Relaxed surfaces of YN (P63/mmc)

Miller indices refer to the conventional cell with roughly a = 4.0 Å, c = 4.9 Å. A slab's termination, or an adsorbate's site, needn't be the most stable one. Unless it was free, the lattice is the bulk crystal's, which may come from another functional.

A (0001) slab (6 N and 6 Y atoms), relaxed in r2SCAN:
12
Lattice="4.0186 0 0 -2.0093 3.4802 0 0 0 27.5617" pbc="T T F"
Y 0 2.32 7.703
N 2.009 1.16 7.768
Y 2.009 1.16 10.1
N 0 2.32 10.071
N 2.009 1.16 12.57
Y 0 2.32 12.556
Y 2.009 1.16 15.006
N 0 2.32 14.992
N 2.009 1.16 17.491
Y 0 2.32 17.462
N 0 2.32 19.794
Y 2.009 1.16 19.859
